Relaxed crystal structures

K3SrNb4O12 (Im-3m), relaxed in r2SCAN:
{"group": "Im-3m", "cell": {"a": 8.01}, "sites": [["Sr", "2a", 0, 0, 0], ["K", "6b", 0, 0.5, 0.5], ["Nb", "8c", 0.25, 0.25, 0.25], ["O", "24h", 0, 0.2464, 0.2464]]}

KSr3Nb4O12 (Im-3m), relaxed in r2SCAN:
{"group": "Im-3m", "cell": {"a": 8.053}, "sites": [["K", "2a", 0, 0, 0], ["Sr", "6b", 0, 0.5, 0.5], ["Nb", "8c", 0.25, 0.25, 0.25], ["O", "24h", 0, 0.2536, 0.2536]]}
